Relaxed structures from a DFT study of the fcc Rh(111) / 3.6 Cl atoms per nm² / fcc Rh(111) junction

They can include metastable forms and reference structures, such as a clean host or a free molecule. Learned potentials proposed many of the starting structures, and made any amorphous part.

One of the parted halves (Cl2Rh43, net moment 0.3 μB), relaxed in r2SCAN with the first 18 atoms held:
45
Lattice="8.0623 0 0 -4.0312 6.9822 0 0 0 33" pbc="T T F"
Rh 0 1.552 6.5
Rh 2.687 1.552 6.5
Rh 5.375 1.552 6.5
Rh -1.344 3.879 6.5
Rh 1.344 3.879 6.5
Rh 4.031 3.879 6.5
Rh -2.687 6.206 6.5
Rh 0 6.206 6.5
Rh 2.687 6.206 6.5
Rh 1.344 0.776 8.694
Rh 4.031 0.776 8.694
Rh 6.719 0.776 8.694
Rh 0 3.103 8.694
Rh 2.687 3.103 8.694
Rh 5.375 3.103 8.694
Rh -1.344 5.431 8.694
Rh 1.344 5.431 8.694
Rh 4.031 5.431 8.694
Rh -1.34 2.33 10.844
Rh 0.004 0.001 10.87
Rh 2.69 0.002 10.859
Rh 5.378 0 10.882
Rh 1.343 2.318 10.876
Rh 4.034 2.328 10.881
Rh -2.684 4.658 10.871
Rh -0.006 4.658 10.877
Rh 2.688 4.654 10.874
Rh 1.356 3.888 13.039
Rh 5.356 1.543 13.063
Rh 0.033 1.557 13.07
Rh 2.687 1.574 13.082
Rh -1.326 3.905 13.071
Rh 3.998 3.872 13.076
Rh -2.707 6.197 13.062
Rh 0.015 6.198 13.084
Rh 2.665 6.183 13.075
Rh 1.286 0.743 15.207
Rh 4.086 0.805 15.173
Rh 6.736 0.837 15.173
Rh 0.049 3.134 15.226
Rh 5.434 3.09 15.173
Rh -1.401 5.401 15.206
Rh 3.938 5.379 15.224
Cl 1.997 4.258 16.158
Cl 2.768 0.049 17.015
